Relaxed structures: Fm-3m Pt(111) on P-3m1 Ni2In3(0001)

7 cells of Pt(111) on 3 of Ni2In3(0001), with [2-31] along [1-100]; the film is strained by +3.0% and +3.0% in the plane and −3.5% along its normal. The learned potential PET-MAD placed the film on the substrate, for up to three pairs of terminations. DFT then relaxed up to 6 Å on each side of the interface, with the rest of the substrate held and the rest of the film rigid, and the same atoms of each slab alone.

The interface (In27Ni18Pt42), relaxed in r2SCAN+rVV10:
87
Lattice="0 7.5813 0 -6.5656 -3.7907 0 0 0 40.32" pbc="T T F"
In -6.559 -1.264 6.581
In -4.37 2.527 6.581
In -2.182 6.318 6.581
Ni -6.562 1.262 7.664
Ni -2.185 1.262 7.664
Ni -4.373 5.053 7.664
In -4.376 -0.002 8.376
In -6.564 3.789 8.376
In -2.187 3.789 8.376
Ni -4.377 2.526 9.235
Ni 0 2.526 9.235
Ni -2.188 6.316 9.235
In -2.188 1.263 10.276
In -4.377 5.054 10.276
In 0 5.054 10.276
In -2.188 -1.264 11.827
In -4.377 2.527 11.827
In 0 2.527 11.827
Ni -4.377 -2.527 12.944
Ni -2.188 1.264 12.944
Ni 0 5.054 12.944
In -4.377 0 13.689
In 0 0 13.689
In -2.188 3.791 13.689
Ni -2.188 -1.264 14.433
Ni -4.377 2.527 14.433
Ni 0 2.527 14.433
In -4.377 -2.527 15.551
In -2.188 1.264 15.551
In 0 5.054 15.551
In -2.218 -1.278 17.098
In -4.36 2.51 17.078
In -0.003 2.548 17.07
Ni -4.377 -2.52 18.202
Ni -6.557 1.229 18.184
Ni -2.209 1.276 18.201
In -0.03 7.562 18.796
In -4.346 -0.024 19.025
In -2.201 3.818 18.999
Ni -6.559 -1.247 19.62
Ni -4.375 2.502 19.634
Ni -2.164 6.329 19.715
In -6.512 1.322 20.736
In -4.636 4.869 20.74
In -2.056 1.348 20.768
Pt -4.825 2.702 22.54
Pt -0.109 1.149 22.69
Pt -2.054 3.314 22.734
Pt -5.817 -0.038 22.848
Pt -1.218 6.117 22.771
Pt -3.845 -2.096 23.047
Pt -3.098 0.529 22.956
Pt -4.651 1.133 25.043
Pt -1.698 1.675 25.016
Pt -6.403 3.319 24.951
Pt -3.622 3.715 25.023
Pt -0.87 4.406 25.01
Pt -5.507 -1.585 25.095
Pt -2.637 -0.999 25.156
Pt -1.395 0.071 27.242
Pt -6.16 1.68 27.213
Pt -3.314 2.175 27.218
Pt -0.508 2.769 27.218
Pt -5.174 4.346 27.218
Pt -2.394 4.894 27.232
Pt -4.262 -0.491 27.257
Pt -3.941 -2.125 29.387
Pt -5.817 0.041 29.387
Pt -3.003 0.582 29.387
Pt -0.19 1.124 29.387
Pt -4.879 2.748 29.387
Pt -2.065 3.29 29.387
Pt -1.128 5.997 29.387
Pt -5.508 -1.585 31.554
Pt -2.694 -1.043 31.554
Pt -4.57 1.123 31.554
Pt -1.756 1.664 31.554
Pt -6.446 3.289 31.554
Pt -3.632 3.831 31.554
Pt -0.818 4.372 31.554
Pt -4.263 -0.503 33.758
Pt -1.449 0.038 33.758
Pt -6.139 1.663 33.758
Pt -3.325 2.205 33.758
Pt -0.511 2.746 33.758
Pt -5.201 4.371 33.758
Pt -2.387 4.912 33.758

The strained slab of Fm-3m Pt(111) alone (Pt42), relaxed in r2SCAN+rVV10:
42
Lattice="0 7.5813 0 -6.5656 -3.7907 0 0 0 24" pbc="T T F"
Pt -3.951 -2.148 6.567
Pt -5.827 0.019 6.567
Pt -3.013 0.56 6.567
Pt -0.199 1.102 6.567
Pt -4.889 2.726 6.567
Pt -2.075 3.268 6.567
Pt -1.137 5.975 6.567
Pt -5.515 -1.605 8.775
Pt -2.701 -1.064 8.775
Pt -4.577 1.102 8.775
Pt -1.763 1.644 8.775
Pt -6.453 3.268 8.775
Pt -3.639 3.81 8.775
Pt -0.826 4.351 8.775
Pt -4.262 -0.521 10.93
Pt -1.448 0.021 10.93
Pt -6.138 1.645 10.93
Pt -3.324 2.187 10.93
Pt -0.51 2.728 10.93
Pt -5.2 4.353 10.93
Pt -2.386 4.894 10.93
Pt -3.947 -2.147 13.086
Pt -5.823 0.019 13.086
Pt -3.01 0.561 13.086
Pt -0.196 1.102 13.086
Pt -4.885 2.727 13.086
Pt -2.071 3.268 13.086
Pt -1.134 5.976 13.086
Pt -5.514 -1.606 15.252
Pt -2.7 -1.065 15.252
Pt -4.576 1.101 15.252
Pt -1.762 1.643 15.252
Pt -6.452 3.268 15.252
Pt -3.638 3.809 15.252
Pt -0.824 4.351 15.252
Pt -4.269 -0.524 17.456
Pt -1.455 0.017 17.456
Pt -6.145 1.642 17.456
Pt -3.331 2.183 17.456
Pt -0.517 2.725 17.456
Pt -5.207 4.349 17.456
Pt -2.393 4.891 17.456
